Relaxed structures from a DFT study of acetic acid adsorbed on bare rutile TiO2(110)

They can include metastable forms and reference structures, such as a clean host or a free molecule. Learned potentials proposed many of the starting structures, and made any amorphous part.

A slab (C2H16O80Ti36), relaxed in r2SCAN+rVV10 with the first 54 atoms held:
134
Lattice="10.9719 0 0 3.3121 10.4601 0 0 0 31" pbc="T T F"
H 0.693 0.504 5
H 3.074 2.247 5
H 5.455 3.991 5
H 7.835 5.734 5
H 10.216 7.477 5
H 12.597 9.221 5
H 6.201 1.511 5.433
O 2.484 1.582 5.391
O 4.865 3.325 5.391
H 8.581 3.255 5.433
H 10.962 4.998 5.433
O 7.245 5.068 5.391
H 2.371 6.741 5.433
O 9.626 6.812 5.391
H 4.751 8.485 5.433
O 12.007 8.555 5.391
H 7.132 10.228 5.433
O 3.415 10.299 5.391
O 6.676 0.872 6.001
O 9.057 2.615 6.001
O 11.438 4.358 6.001
O 2.846 6.102 6.001
O 5.227 7.845 6.001
O 7.608 9.588 6.001
Ti 0 0 7.27
Ti 5.486 0 7.27
O 9.032 0.152 7.27
O 4.321 1.591 7.27
Ti 2.381 1.743 7.27
Ti 7.867 1.743 7.27
O 11.413 1.895 7.27
O 6.701 3.335 7.27
Ti 4.761 3.487 7.27
Ti 10.247 3.487 7.27
O 2.821 3.639 7.27
O 9.082 5.078 7.27
Ti 1.656 5.23 7.27
Ti 7.142 5.23 7.27
O 5.202 5.382 7.27
O 11.463 6.821 7.27
Ti 4.037 6.973 7.27
Ti 9.523 6.973 7.27
O 7.583 7.125 7.27
O 2.871 8.565 7.27
Ti 6.417 8.717 7.27
Ti 11.903 8.717 7.27
O 9.963 8.869 7.27
O 5.252 10.308 7.27
O 6.676 0.872 8.538
O 9.057 2.615 8.538
O 11.438 4.358 8.538
O 2.846 6.102 8.538
O 5.227 7.845 8.538
O 7.608 9.588 8.538
O 2.402 1.734 9.298
O 4.78 3.477 9.306
O 7.16 5.218 9.298
O 9.561 6.972 9.306
O 11.926 8.702 9.322
O 3.317 10.434 9.307
Ti 1.204 0.828 10.43
Ti 8.387 6.087 10.43
O 11.021 2.436 10.54
Ti 3.601 2.582 10.465
O 2.432 4.178 10.548
Ti 5.991 4.332 10.465
O 4.816 5.924 10.547
O 7.196 7.67 10.54
Ti 10.777 7.841 10.531
Ti 13.096 9.538 10.53
O 8.642 0.699 10.555
O 4.736 1.03 10.551
O 7.121 2.777 10.551
O 9.504 4.515 10.552
O 11.884 6.254 10.578
O 3.296 7.999 10.578
O 9.57 9.413 10.555
O 5.672 9.744 10.553
Ti 6.701 0.849 10.677
Ti 9.086 2.591 10.66
Ti 11.466 4.333 10.678
Ti 2.875 6.072 10.682
Ti 5.254 7.818 10.678
Ti 7.633 9.56 10.661
O 0.033 0.007 11.828
O 2.395 1.736 11.837
O 4.777 3.48 11.843
O 7.158 5.224 11.837
O 9.52 6.954 11.828
O 11.915 8.715 11.881
O 6.68 0.878 12.516
O 9.068 2.607 12.523
O 11.456 4.319 12.53
O 2.882 6.064 12.53
O 5.27 7.823 12.53
O 7.622 9.583 12.523
Ti 2.396 1.731 13.626
Ti 4.778 3.477 13.635
Ti 7.162 5.221 13.626
Ti 9.542 6.955 13.616
Ti 3.336 10.445 13.616
Ti 11.92 8.707 13.823
O 9.104 0.131 13.901
O 11.435 6.816 13.892
O 2.897 8.598 13.892
O 9.974 8.803 13.899
O 4.319 1.618 13.964
Ti 7.907 1.761 13.962
O 11.47 1.847 13.965
O 6.688 3.354 13.964
Ti 10.28 3.481 14.005
O 2.873 3.584 13.974
O 9.065 5.094 13.957
Ti 1.68 5.217 14.003
O 5.25 5.325 13.974
Ti 4.055 6.957 14.002
O 7.624 7.065 13.965
Ti 6.427 8.694 14.005
O 5.255 10.338 13.957
Ti 8.784 10.437 13.963
O 6.736 0.804 15.07
O 9.073 2.587 15.066
O 11.454 4.353 15.078
O 2.85 6.11 15.073
O 5.24 7.837 15.078
O 7.642 9.573 15.066
O 11.935 8.684 15.866
H 7.235 0.149 16.272
C 11.625 9.139 16.981
O 10.884 10.175 17.162
H 13.118 8.082 18.049
C 12.106 8.447 18.21
H 11.469 7.574 18.372
H 12.044 9.096 19.078

A slab (C2H16O80Ti36), relaxed in r2SCAN+rVV10 with the first 54 atoms held:
134
Lattice="10.9719 0 0 3.3121 10.4601 0 0 0 31" pbc="T T F"
H 0.693 0.504 5
H 3.074 2.247 5
H 5.455 3.991 5
H 7.835 5.734 5
H 10.216 7.477 5
H 12.597 9.221 5
H 6.201 1.511 5.433
O 2.484 1.582 5.391
O 4.865 3.325 5.391
H 8.581 3.255 5.433
H 10.962 4.998 5.433
O 7.245 5.068 5.391
H 2.371 6.741 5.433
O 9.626 6.812 5.391
H 4.751 8.485 5.433
O 12.007 8.555 5.391
H 7.132 10.228 5.433
O 3.415 10.299 5.391
O 6.676 0.872 6.001
O 9.057 2.615 6.001
O 11.438 4.358 6.001
O 2.846 6.102 6.001
O 5.227 7.845 6.001
O 7.608 9.588 6.001
Ti 0 0 7.27
Ti 5.486 0 7.27
O 9.032 0.152 7.27
O 4.321 1.591 7.27
Ti 2.381 1.743 7.27
Ti 7.867 1.743 7.27
O 11.413 1.895 7.27
O 6.701 3.335 7.27
Ti 4.761 3.487 7.27
Ti 10.247 3.487 7.27
O 2.821 3.639 7.27
O 9.082 5.078 7.27
Ti 1.656 5.23 7.27
Ti 7.142 5.23 7.27
O 5.202 5.382 7.27
O 11.463 6.821 7.27
Ti 4.037 6.973 7.27
Ti 9.523 6.973 7.27
O 7.583 7.125 7.27
O 2.871 8.565 7.27
Ti 6.417 8.717 7.27
Ti 11.903 8.717 7.27
O 9.963 8.869 7.27
O 5.252 10.308 7.27
O 6.676 0.872 8.538
O 9.057 2.615 8.538
O 11.438 4.358 8.538
O 2.846 6.102 8.538
O 5.227 7.845 8.538
O 7.608 9.588 8.538
O 2.404 1.732 9.298
O 4.783 3.473 9.306
O 7.161 5.216 9.298
O 9.559 6.975 9.306
O 11.921 8.708 9.322
O 3.315 10.437 9.307
Ti 1.203 0.829 10.43
Ti 8.386 6.089 10.43
O 11.022 2.438 10.541
Ti 3.6 2.583 10.465
O 2.432 4.176 10.539
Ti 5.99 4.333 10.465
O 4.817 5.923 10.54
O 7.193 7.669 10.541
Ti 10.778 7.838 10.53
Ti 13.098 9.535 10.529
O 8.64 0.699 10.566
O 4.737 1.03 10.559
O 7.121 2.776 10.559
O 9.505 4.517 10.552
O 11.883 6.254 10.567
O 3.296 8 10.568
O 9.57 9.415 10.566
O 5.669 9.743 10.552
Ti 6.702 0.847 10.682
Ti 9.082 2.591 10.679
Ti 11.463 4.331 10.659
Ti 2.876 6.072 10.677
Ti 5.255 7.819 10.661
Ti 7.633 9.564 10.678
O 0.031 0.009 11.828
O 2.394 1.737 11.837
O 4.775 3.481 11.843
O 7.157 5.225 11.837
O 9.518 6.956 11.828
O 11.924 8.701 11.882
O 6.68 0.877 12.53
O 9.078 2.621 12.53
O 11.466 4.333 12.523
O 2.882 6.063 12.516
O 5.253 7.816 12.523
O 7.606 9.577 12.529
Ti 2.396 1.73 13.625
Ti 4.779 3.475 13.635
Ti 7.161 5.221 13.626
Ti 9.534 6.966 13.616
Ti 3.327 10.457 13.616
Ti 11.923 8.703 13.822
O 9.095 0.132 13.899
O 11.427 6.817 13.894
O 2.898 8.606 13.891
O 9.975 8.811 13.899
O 4.309 1.624 13.966
Ti 7.879 1.733 14.003
O 11.466 1.855 13.966
O 6.685 3.364 13.966
Ti 10.251 3.47 14.005
O 2.87 3.594 13.971
O 9.061 5.101 13.956
Ti 1.652 5.189 13.961
O 5.24 5.33 13.972
Ti 4.087 6.974 13.965
O 7.617 7.07 13.966
Ti 6.444 8.716 14.005
O 5.247 10.343 13.957
Ti 8.816 10.453 14.002
O 6.706 0.842 15.073
O 9.074 2.6 15.078
O 11.455 4.365 15.065
O 2.821 6.146 15.07
O 5.226 7.839 15.066
O 7.629 9.575 15.078
O 11.915 8.718 15.866
H 2.312 6.785 16.277
C 12.206 8.254 16.983
O 12.936 7.211 17.166
H 10.804 9.483 17.997
C 11.719 8.939 18.213
H 12.481 9.662 18.515
H 11.588 8.227 19.024

A slab (C2H16O80Ti36), relaxed in r2SCAN+rVV10 with the first 54 atoms held:
134
Lattice="10.9719 0 0 3.3121 10.4601 0 0 0 31" pbc="T T F"
H 0.693 0.504 5
H 3.074 2.247 5
H 5.455 3.991 5
H 7.835 5.734 5
H 10.216 7.477 5
H 12.597 9.221 5
H 6.201 1.511 5.433
O 2.484 1.582 5.391
O 4.865 3.325 5.391
H 8.581 3.255 5.433
H 10.962 4.998 5.433
O 7.245 5.068 5.391
H 2.371 6.741 5.433
O 9.626 6.812 5.391
H 4.751 8.485 5.433
O 12.007 8.555 5.391
H 7.132 10.228 5.433
O 3.415 10.299 5.391
O 6.676 0.872 6.001
O 9.057 2.615 6.001
O 11.438 4.358 6.001
O 2.846 6.102 6.001
O 5.227 7.845 6.001
O 7.608 9.588 6.001
Ti 0 0 7.27
Ti 5.486 0 7.27
O 9.032 0.152 7.27
O 4.321 1.591 7.27
Ti 2.381 1.743 7.27
Ti 7.867 1.743 7.27
O 11.413 1.895 7.27
O 6.701 3.335 7.27
Ti 4.761 3.487 7.27
Ti 10.247 3.487 7.27
O 2.821 3.639 7.27
O 9.082 5.078 7.27
Ti 1.656 5.23 7.27
Ti 7.142 5.23 7.27
O 5.202 5.382 7.27
O 11.463 6.821 7.27
Ti 4.037 6.973 7.27
Ti 9.523 6.973 7.27
O 7.583 7.125 7.27
O 2.871 8.565 7.27
Ti 6.417 8.717 7.27
Ti 11.903 8.717 7.27
O 9.963 8.869 7.27
O 5.252 10.308 7.27
O 6.676 0.872 8.538
O 9.057 2.615 8.538
O 11.438 4.358 8.538
O 2.846 6.102 8.538
O 5.227 7.845 8.538
O 7.608 9.588 8.538
O 2.404 1.732 9.298
O 4.783 3.474 9.306
O 7.161 5.216 9.298
O 9.559 6.975 9.307
O 11.921 8.708 9.322
O 3.315 10.437 9.307
Ti 1.201 0.833 10.43
Ti 8.384 6.092 10.43
O 11.022 2.438 10.541
Ti 3.599 2.586 10.465
O 2.432 4.176 10.54
Ti 5.987 4.337 10.465
O 4.818 5.923 10.54
O 7.193 7.669 10.541
Ti 10.777 7.841 10.531
Ti 13.096 9.538 10.53
O 8.64 0.7 10.566
O 4.737 1.03 10.559
O 7.121 2.776 10.559
O 9.505 4.518 10.552
O 11.883 6.254 10.568
O 3.296 8.001 10.567
O 9.57 9.415 10.566
O 5.669 9.743 10.552
Ti 6.7 0.85 10.682
Ti 9.08 2.594 10.678
Ti 11.462 4.334 10.661
Ti 2.874 6.074 10.677
Ti 5.254 7.823 10.659
Ti 7.631 9.566 10.678
O 0.031 0.009 11.827
O 2.394 1.737 11.837
O 4.775 3.481 11.843
O 7.157 5.225 11.837
O 9.517 6.957 11.829
O 11.925 8.702 11.882
O 6.68 0.877 12.53
O 9.078 2.622 12.53
O 11.467 4.333 12.524
O 2.883 6.064 12.517
O 5.252 7.818 12.523
O 7.606 9.578 12.53
Ti 2.395 1.731 13.625
Ti 4.779 3.476 13.635
Ti 7.162 5.221 13.626
Ti 9.534 6.967 13.617
Ti 3.328 10.456 13.615
Ti 11.922 8.703 13.824
O 9.096 0.134 13.898
O 11.427 6.817 13.891
O 2.898 8.607 13.896
O 9.976 8.811 13.901
O 4.309 1.624 13.966
Ti 7.88 1.733 14.002
O 11.466 1.855 13.966
O 6.686 3.365 13.966
Ti 10.252 3.47 14.005
O 2.871 3.595 13.971
O 9.062 5.102 13.957
Ti 1.653 5.192 13.965
O 5.241 5.331 13.971
Ti 4.089 6.974 13.961
O 7.617 7.071 13.965
Ti 6.445 8.717 14.005
O 5.248 10.344 13.957
Ti 8.816 10.455 14.002
O 6.707 0.843 15.073
O 9.075 2.599 15.078
O 11.455 4.366 15.066
O 2.822 6.148 15.07
O 5.226 7.839 15.066
O 7.629 9.576 15.078
O 11.915 8.72 15.866
H 2.375 6.832 16.275
C 12.301 8.325 16.981
O 13.061 7.303 17.164
H 10.872 9.428 18.09
C 11.895 9.075 18.202
H 12.535 9.958 18.279
H 12.017 8.47 19.096

A slab (C2H16O80Ti36), relaxed in r2SCAN+rVV10 with the first 54 atoms held:
134
Lattice="10.9719 0 0 3.3121 10.4601 0 0 0 31" pbc="T T F"
H 0.693 0.504 5
H 3.074 2.247 5
H 5.455 3.991 5
H 7.835 5.734 5
H 10.216 7.477 5
H 12.597 9.221 5
H 6.201 1.511 5.433
O 2.484 1.582 5.391
O 4.865 3.325 5.391
H 8.581 3.255 5.433
H 10.962 4.998 5.433
O 7.245 5.068 5.391
H 2.371 6.741 5.433
O 9.626 6.812 5.391
H 4.751 8.485 5.433
O 12.007 8.555 5.391
H 7.132 10.228 5.433
O 3.415 10.299 5.391
O 6.676 0.872 6.001
O 9.057 2.615 6.001
O 11.438 4.358 6.001
O 2.846 6.102 6.001
O 5.227 7.845 6.001
O 7.608 9.588 6.001
Ti 0 0 7.27
Ti 5.486 0 7.27
O 9.032 0.152 7.27
O 4.321 1.591 7.27
Ti 2.381 1.743 7.27
Ti 7.867 1.743 7.27
O 11.413 1.895 7.27
O 6.701 3.335 7.27
Ti 4.761 3.487 7.27
Ti 10.247 3.487 7.27
O 2.821 3.639 7.27
O 9.082 5.078 7.27
Ti 1.656 5.23 7.27
Ti 7.142 5.23 7.27
O 5.202 5.382 7.27
O 11.463 6.821 7.27
Ti 4.037 6.973 7.27
Ti 9.523 6.973 7.27
O 7.583 7.125 7.27
O 2.871 8.565 7.27
Ti 6.417 8.717 7.27
Ti 11.903 8.717 7.27
O 9.963 8.869 7.27
O 5.252 10.308 7.27
O 6.676 0.872 8.538
O 9.057 2.615 8.538
O 11.438 4.358 8.538
O 2.846 6.102 8.538
O 5.227 7.845 8.538
O 7.608 9.588 8.538
O 2.402 1.734 9.298
O 4.78 3.477 9.306
O 7.16 5.218 9.298
O 9.561 6.972 9.306
O 11.926 8.702 9.322
O 3.317 10.434 9.307
Ti 1.204 0.829 10.43
Ti 8.386 6.088 10.43
O 11.02 2.436 10.54
Ti 3.601 2.582 10.465
O 2.432 4.178 10.548
Ti 5.99 4.332 10.465
O 4.816 5.924 10.547
O 7.196 7.67 10.54
Ti 10.777 7.841 10.531
Ti 13.095 9.539 10.53
O 8.642 0.699 10.555
O 4.736 1.03 10.551
O 7.121 2.777 10.551
O 9.503 4.515 10.553
O 11.884 6.254 10.578
O 3.296 7.999 10.578
O 9.57 9.413 10.555
O 5.672 9.744 10.553
Ti 6.7 0.849 10.677
Ti 9.086 2.591 10.661
Ti 11.465 4.333 10.678
Ti 2.875 6.073 10.682
Ti 5.253 7.819 10.679
Ti 7.632 9.561 10.66
O 0.033 0.006 11.828
O 2.395 1.736 11.837
O 4.776 3.479 11.843
O 7.158 5.223 11.837
O 9.52 6.954 11.828
O 11.914 8.715 11.881
O 6.679 0.878 12.516
O 9.067 2.607 12.523
O 11.456 4.319 12.53
O 2.882 6.064 12.53
O 5.269 7.823 12.53
O 7.622 9.583 12.523
Ti 2.395 1.731 13.625
Ti 4.778 3.477 13.635
Ti 7.162 5.221 13.626
Ti 9.541 6.956 13.616
Ti 3.335 10.445 13.616
Ti 11.92 8.707 13.823
O 9.103 0.131 13.899
O 11.434 6.816 13.892
O 2.897 8.598 13.892
O 9.974 8.803 13.901
O 4.318 1.618 13.963
Ti 7.906 1.759 13.964
O 11.469 1.847 13.965
O 6.688 3.353 13.964
Ti 10.279 3.48 14.005
O 2.873 3.584 13.974
O 9.064 5.094 13.957
Ti 1.679 5.216 14.002
O 5.25 5.325 13.974
Ti 4.054 6.956 14.003
O 7.623 7.065 13.965
Ti 6.426 8.693 14.005
O 5.254 10.338 13.957
Ti 8.782 10.436 13.962
O 6.734 0.803 15.07
O 9.072 2.586 15.066
O 11.453 4.353 15.078
O 2.849 6.109 15.073
O 5.239 7.837 15.078
O 7.641 9.573 15.066
O 11.937 8.685 15.865
H 7.209 0.131 16.271
C 11.599 9.121 16.981
O 10.836 10.14 17.161
H 12.098 7.373 18.067
C 12.115 8.452 18.209
H 13.16 8.742 18.334
H 11.551 8.751 19.087

A slab (C2H16O80Ti36), relaxed in r2SCAN+rVV10 with the first 54 atoms held:
134
Lattice="10.9719 0 0 3.3121 10.4601 0 0 0 31" pbc="T T F"
H 0.693 0.504 5
H 3.074 2.247 5
H 5.455 3.991 5
H 7.835 5.734 5
H 10.216 7.477 5
H 12.597 9.221 5
H 6.201 1.511 5.433
O 2.484 1.582 5.391
O 4.865 3.325 5.391
H 8.581 3.255 5.433
H 10.962 4.998 5.433
O 7.245 5.068 5.391
H 2.371 6.741 5.433
O 9.626 6.812 5.391
H 4.751 8.485 5.433
O 12.007 8.555 5.391
H 7.132 10.228 5.433
O 3.415 10.299 5.391
O 6.676 0.872 6.001
O 9.057 2.615 6.001
O 11.438 4.358 6.001
O 2.846 6.102 6.001
O 5.227 7.845 6.001
O 7.608 9.588 6.001
Ti 0 0 7.27
Ti 5.486 0 7.27
O 9.032 0.152 7.27
O 4.321 1.591 7.27
Ti 2.381 1.743 7.27
Ti 7.867 1.743 7.27
O 11.413 1.895 7.27
O 6.701 3.335 7.27
Ti 4.761 3.487 7.27
Ti 10.247 3.487 7.27
O 2.821 3.639 7.27
O 9.082 5.078 7.27
Ti 1.656 5.23 7.27
Ti 7.142 5.23 7.27
O 5.202 5.382 7.27
O 11.463 6.821 7.27
Ti 4.037 6.973 7.27
Ti 9.523 6.973 7.27
O 7.583 7.125 7.27
O 2.871 8.565 7.27
Ti 6.417 8.717 7.27
Ti 11.903 8.717 7.27
O 9.963 8.869 7.27
O 5.252 10.308 7.27
O 6.676 0.872 8.538
O 9.057 2.615 8.538
O 11.438 4.358 8.538
O 2.846 6.102 8.538
O 5.227 7.845 8.538
O 7.608 9.588 8.538
O 0.043 0.001 9.314
O 2.383 1.716 9.316
O 4.767 3.466 9.296
O 7.16 5.221 9.297
O 9.544 6.964 9.297
O 11.935 8.712 9.296
Ti 5.947 4.321 10.433
Ti 10.77 7.843 10.438
O 8.634 0.702 10.537
Ti 3.539 2.549 10.489
O 7.11 2.767 10.537
O 2.42 4.188 10.541
O 9.503 4.522 10.538
O 4.806 5.92 10.536
Ti 8.36 6.081 10.46
O 11.885 6.26 10.543
O 7.197 7.667 10.538
O 9.582 9.418 10.528
Ti 13.177 9.616 10.482
Ti 1.222 0.849 10.622
Ti 6.696 0.851 10.598
O 4.753 1.021 10.557
O 11.018 2.454 10.568
Ti 11.465 4.338 10.593
O 3.296 7.992 10.564
O 5.682 9.734 10.591
Ti 9.07 2.603 10.681
Ti 2.868 6.089 10.675
Ti 5.248 7.821 10.666
Ti 7.633 9.562 10.67
O 4.784 3.494 11.829
O 7.158 5.219 11.833
O 9.539 6.97 11.836
O 11.906 8.703 11.831
O 14.271 10.441 11.848
O 2.422 1.75 11.852
O 6.709 0.856 12.519
O 9.026 2.639 12.516
O 11.438 4.389 12.507
O 2.861 6.077 12.537
O 5.262 7.776 12.523
O 7.678 9.548 12.524
Ti 4.771 3.483 13.613
Ti 7.172 5.202 13.62
Ti 9.541 6.965 13.623
Ti 11.93 8.706 13.615
O 11.432 1.885 13.739
O 5.255 10.297 13.747
Ti 0.025 0 13.808
Ti 2.41 1.72 13.825
Ti 10.363 3.543 13.844
O 9.046 0.1 13.934
O 4.344 1.624 13.912
Ti 7.78 1.669 13.885
O 2.889 3.611 13.93
O 9.079 5.09 13.947
O 2.844 8.569 13.92
O 6.709 3.353 13.953
Ti 1.707 5.252 14.002
O 5.264 5.33 13.977
O 11.45 6.843 13.967
Ti 4.07 6.962 14.001
O 7.634 7.064 13.97
Ti 6.425 8.685 13.965
O 10.001 8.808 13.974
Ti 8.783 10.409 13.999
O 11.468 4.299 15.035
O 6.696 0.857 15.054
O 9.109 2.57 15.105
O 2.874 6.094 15.086
O 5.231 7.872 15.068
O 7.58 9.595 15.067
O 0.276 0.241 15.82
O 2.138 1.492 15.807
H 9.484 2.036 15.813
C 1.25 0.815 16.403
C 1.376 0.656 17.882
H 5.372 10.28 18.055
H 0.417 0.413 18.331
H 1.815 1.547 18.324

A slab (C2H16O80Ti36), relaxed in r2SCAN+rVV10 with the first 54 atoms held:
134
Lattice="10.9719 0 0 3.3121 10.4601 0 0 0 31" pbc="T T F"
H 0.693 0.504 5
H 3.074 2.247 5
H 5.455 3.991 5
H 7.835 5.734 5
H 10.216 7.477 5
H 12.597 9.221 5
H 6.201 1.511 5.433
O 2.484 1.582 5.391
O 4.865 3.325 5.391
H 8.581 3.255 5.433
H 10.962 4.998 5.433
O 7.245 5.068 5.391
H 2.371 6.741 5.433
O 9.626 6.812 5.391
H 4.751 8.485 5.433
O 12.007 8.555 5.391
H 7.132 10.228 5.433
O 3.415 10.299 5.391
O 6.676 0.872 6.001
O 9.057 2.615 6.001
O 11.438 4.358 6.001
O 2.846 6.102 6.001
O 5.227 7.845 6.001
O 7.608 9.588 6.001
Ti 0 0 7.27
Ti 5.486 0 7.27
O 9.032 0.152 7.27
O 4.321 1.591 7.27
Ti 2.381 1.743 7.27
Ti 7.867 1.743 7.27
O 11.413 1.895 7.27
O 6.701 3.335 7.27
Ti 4.761 3.487 7.27
Ti 10.247 3.487 7.27
O 2.821 3.639 7.27
O 9.082 5.078 7.27
Ti 1.656 5.23 7.27
Ti 7.142 5.23 7.27
O 5.202 5.382 7.27
O 11.463 6.821 7.27
Ti 4.037 6.973 7.27
Ti 9.523 6.973 7.27
O 7.583 7.125 7.27
O 2.871 8.565 7.27
Ti 6.417 8.717 7.27
Ti 11.903 8.717 7.27
O 9.963 8.869 7.27
O 5.252 10.308 7.27
O 6.676 0.872 8.538
O 9.057 2.615 8.538
O 11.438 4.358 8.538
O 2.846 6.102 8.538
O 5.227 7.845 8.538
O 7.608 9.588 8.538
O 2.402 1.734 9.297
O 4.794 3.481 9.296
O 7.185 5.231 9.314
O 9.525 6.946 9.316
O 11.909 8.696 9.296
O 3.331 10.451 9.297
Ti 3.628 2.613 10.438
Ti 13.089 9.552 10.433
O 8.636 0.69 10.535
Ti 1.218 0.851 10.46
O 4.743 1.029 10.543
O 11.027 2.436 10.538
O 2.441 4.188 10.528
Ti 6.035 4.386 10.482
O 4.804 5.932 10.537
Ti 10.682 7.779 10.489
O 3.281 7.997 10.537
O 9.562 9.418 10.541
O 5.673 9.752 10.538
O 7.126 2.762 10.564
O 9.512 4.504 10.592
Ti 2.866 6.082 10.598
Ti 8.364 6.079 10.622
O 11.895 6.251 10.557
O 7.188 7.684 10.568
Ti 7.636 9.568 10.593
Ti 6.698 0.86 10.675
Ti 9.079 2.591 10.666
Ti 11.464 4.332 10.67
Ti 5.24 7.833 10.681
O 2.397 1.74 11.836
O 4.764 3.473 11.831
O 7.128 5.211 11.848
O 11.926 8.724 11.829
O 3.328 10.449 11.833
O 9.563 6.98 11.852
O 6.691 0.846 12.537
O 9.092 2.545 12.523
O 11.509 4.317 12.524
O 2.88 6.085 12.519
O 5.197 7.868 12.516
O 7.609 9.618 12.508
Ti 2.399 1.734 13.623
Ti 4.788 3.475 13.615
Ti 11.913 8.713 13.613
Ti 3.343 10.432 13.619
O 9.086 5.066 13.745
O 7.603 7.115 13.741
Ti 7.167 5.228 13.808
Ti 9.553 6.949 13.825
Ti 6.534 8.772 13.844
O 6.674 3.338 13.919
O 5.217 5.33 13.935
Ti 3.951 6.898 13.885
O 11.487 6.853 13.911
O 10.031 8.84 13.931
O 5.25 10.319 13.947
Ti 5.538 0.021 14.002
O 9.095 0.099 13.977
O 4.309 1.612 13.966
Ti 7.901 1.731 14.001
O 11.465 1.833 13.97
Ti 10.256 3.454 13.964
O 2.859 3.577 13.975
Ti 1.641 5.178 13.999
O 2.88 8.582 13.952
O 7.638 9.529 15.036
O 6.705 0.864 15.086
O 9.061 2.642 15.067
O 11.41 4.364 15.067
O 2.866 6.087 15.054
O 5.28 7.8 15.106
O 7.423 5.463 15.82
O 9.285 6.714 15.807
H 5.655 7.267 15.814
C 8.403 6.029 16.402
C 8.543 5.844 17.876
H 9.191 4.976 18.026
H 7.581 5.635 18.335
H 9.025 6.709 18.325

A slab (H12O78Ti36), relaxed in r2SCAN+rVV10 with the first 54 atoms held:
126
Lattice="10.9719 0 0 3.3121 10.4601 0 0 0 27" pbc="T T F"
H 0.693 0.504 5
H 3.074 2.247 5
H 5.455 3.991 5
H 7.835 5.734 5
H 10.216 7.477 5
H 12.597 9.221 5
H 6.201 1.511 5.433
O 2.484 1.582 5.391
O 4.865 3.325 5.391
H 8.581 3.255 5.433
H 10.962 4.998 5.433
O 7.245 5.068 5.391
H 2.371 6.741 5.433
O 9.626 6.812 5.391
H 4.751 8.485 5.433
O 12.007 8.555 5.391
H 7.132 10.228 5.433
O 3.415 10.299 5.391
O 6.676 0.872 6.001
O 9.057 2.615 6.001
O 11.438 4.358 6.001
O 2.846 6.102 6.001
O 5.227 7.845 6.001
O 7.608 9.588 6.001
Ti 0 0 7.27
Ti 5.486 0 7.27
O 9.032 0.152 7.27
O 4.321 1.591 7.27
Ti 2.381 1.743 7.27
Ti 7.867 1.743 7.27
O 11.413 1.895 7.27
O 6.701 3.335 7.27
Ti 4.761 3.487 7.27
Ti 10.247 3.487 7.27
O 2.821 3.639 7.27
O 9.082 5.078 7.27
Ti 1.656 5.23 7.27
Ti 7.142 5.23 7.27
O 5.202 5.382 7.27
O 11.463 6.821 7.27
Ti 4.037 6.973 7.27
Ti 9.523 6.973 7.27
O 7.583 7.125 7.27
O 2.871 8.565 7.27
Ti 6.417 8.717 7.27
Ti 11.903 8.717 7.27
O 9.963 8.869 7.27
O 5.252 10.308 7.27
O 6.676 0.872 8.538
O 9.057 2.615 8.538
O 11.438 4.358 8.538
O 2.846 6.102 8.538
O 5.227 7.845 8.538
O 7.608 9.588 8.538
O 2.402 1.731 9.309
O 4.782 3.474 9.309
O 7.163 5.217 9.309
O 9.543 6.96 9.308
O 11.924 8.704 9.308
O 3.333 10.447 9.308
Ti 1.225 0.842 10.469
Ti 3.608 2.582 10.47
Ti 5.986 4.329 10.469
Ti 8.369 6.069 10.469
Ti 10.747 7.816 10.469
Ti 13.13 9.556 10.469
O 8.644 0.693 10.553
O 4.739 1.03 10.565
O 11.025 2.435 10.553
O 7.12 2.773 10.565
O 2.433 4.179 10.554
O 9.501 4.517 10.565
O 4.815 5.922 10.553
O 11.882 6.26 10.565
O 7.194 7.666 10.554
O 3.29 8.004 10.565
O 9.576 9.408 10.553
O 5.671 9.747 10.565
Ti 6.705 0.844 10.689
Ti 9.084 2.586 10.689
Ti 11.467 4.331 10.689
Ti 2.874 6.073 10.688
Ti 5.256 7.817 10.689
Ti 7.635 9.56 10.688
O 2.396 1.736 11.847
O 4.777 3.479 11.847
O 7.157 5.223 11.847
O 9.538 6.966 11.847
O 11.918 8.71 11.847
O 3.327 10.452 11.847
O 6.698 0.853 12.53
O 9.078 2.596 12.53
O 11.459 4.34 12.53
O 2.868 6.084 12.53
O 5.248 7.827 12.53
O 7.63 9.57 12.53
Ti 2.399 1.731 13.642
Ti 4.78 3.474 13.642
Ti 7.161 5.217 13.642
Ti 9.541 6.96 13.642
Ti 11.922 8.704 13.642
Ti 3.331 10.447 13.642
O 9.081 0.097 13.967
O 4.31 1.618 13.959
Ti 7.886 1.73 14.018
O 11.462 1.84 13.967
O 6.691 3.361 13.959
Ti 10.267 3.473 14.018
O 2.87 3.584 13.967
O 9.072 5.104 13.959
Ti 1.675 5.217 14.018
O 5.251 5.327 13.967
O 11.452 6.847 13.959
Ti 4.056 6.96 14.018
O 7.632 7.07 13.967
O 2.861 8.591 13.959
Ti 6.437 8.703 14.018
O 10.013 8.814 13.967
O 5.242 10.334 13.959
Ti 8.817 10.446 14.017
O 6.694 0.859 15.079
O 9.075 2.602 15.079
O 11.455 4.346 15.079
O 2.864 6.089 15.079
O 5.245 7.833 15.079
O 7.626 9.576 15.079
